Relaxed structures: ZrSe3 on Bi2Te2S

In the stack, the two sheets are strained by up to about 3% to share a cell.

The stack (Bi22S11Se48Te22Zr16), relaxed in r2SCAN+rVV10:
119
Lattice="11.0668 0 0 0.4066 15.1712 0 0 0 30.8806" pbc="T T F"
Te 11.042 0.021 6.963
Te 7.053 1.398 6.962
Te 3.067 2.779 6.964
Te 10.147 4.157 6.963
Te 6.159 5.536 6.964
Te 2.174 6.917 6.965
Te 9.252 8.294 6.962
Te 5.263 9.673 6.962
Te 1.276 11.054 6.964
Te 8.357 12.433 6.962
Te 4.369 13.811 6.964
Bi 2.357 0.46 8.76
Bi 9.434 1.838 8.761
Bi 5.451 3.218 8.762
Bi 1.46 4.595 8.758
Bi 8.542 5.976 8.764
Bi 4.557 7.356 8.76
Bi 0.564 8.733 8.76
Bi 7.648 10.114 8.762
Bi 3.66 11.493 8.76
Bi 10.737 12.872 8.761
Bi 6.752 14.251 8.761
S 4.719 0.911 10.527
S 0.729 2.302 10.522
S 7.806 3.676 10.522
S 3.829 5.048 10.528
S 10.899 6.438 10.521
S 6.925 7.817 10.521
S 2.929 9.193 10.524
S 9.998 10.578 10.522
S 6.019 11.949 10.522
S 2.035 13.335 10.526
S 9.11 14.714 10.523
Bi 11.065 0.003 12.27
Bi 7.076 1.377 12.298
Bi 3.096 2.758 12.289
Bi 10.173 4.144 12.279
Bi 6.182 5.513 12.295
Bi 2.201 6.893 12.284
Bi 9.275 8.281 12.289
Bi 5.292 9.653 12.291
Bi 1.305 11.03 12.276
Bi 8.373 12.415 12.293
Bi 4.401 13.791 12.292
Te 2.376 0.426 14.079
Te 9.464 1.831 14.075
Te 5.476 3.195 14.105
Te 1.48 4.57 14.083
Te 8.57 5.97 14.086
Te 4.577 7.325 14.094
Te 0.6 8.714 14.079
Te 7.668 10.104 14.101
Te 3.684 11.456 14.083
Te 10.763 12.859 14.069
Te 6.779 14.235 14.112
Se 2.902 8.736 17.644
Se 8.543 12.525 17.639
Se 5.033 1.089 17.656
Se 8.224 1.143 17.674
Se 10.573 1.08 17.682
Se 2.685 1.167 17.715
Se 2.798 4.943 17.679
Se 5.147 4.898 17.673
Se 8.316 4.919 17.696
Se 10.665 4.889 17.665
Se 5.25 8.688 17.685
Se 8.431 8.714 17.661
Se 10.78 8.677 17.724
Se 2.993 12.544 17.677
Se 5.341 12.466 17.671
Se 10.89 12.455 17.739
Zr 3.925 3.022 19.304
Zr 9.45 3.008 19.302
Zr 4.014 6.816 19.295
Zr 9.542 6.801 19.307
Zr 4.11 10.606 19.295
Zr 9.63 10.598 19.309
Zr 4.224 14.398 19.303
Zr 9.743 14.391 19.304
Se 1.145 3.015 20.244
Se 6.679 3.013 20.244
Se 1.246 6.806 20.243
Se 6.778 6.807 20.244
Se 1.347 10.599 20.246
Se 6.877 10.6 20.243
Se 1.449 14.393 20.246
Se 6.982 14.392 20.242
Se 3.859 1.121 21.278
Se 9.388 1.118 21.279
Se 3.958 4.917 21.275
Se 9.492 4.908 21.279
Se 4.057 8.708 21.273
Se 9.589 8.702 21.281
Se 4.161 12.498 21.275
Se 9.688 12.497 21.282
Zr 1.086 1.118 22.22
Zr 6.619 1.117 22.22
Zr 1.188 4.911 22.22
Zr 6.721 4.91 22.219
Zr 1.29 8.703 22.22
Zr 6.823 8.704 22.22
Zr 1.392 12.496 22.22
Zr 6.925 12.496 22.22
Se 5.487 3.042 23.832
Se 11.021 3.042 23.832
Se 5.588 6.835 23.831
Se 11.123 6.835 23.832
Se 5.69 10.627 23.832
Se 11.224 10.627 23.832
Se 5.792 14.42 23.832
Se 11.326 14.42 23.832
Se 2.301 2.987 23.853
Se 7.834 2.987 23.853
Se 2.403 6.78 23.854
Se 7.935 6.779 23.853
Se 2.505 10.572 23.853
Se 8.037 10.572 23.854
Se 2.606 14.365 23.853
Se 8.139 14.365 23.854
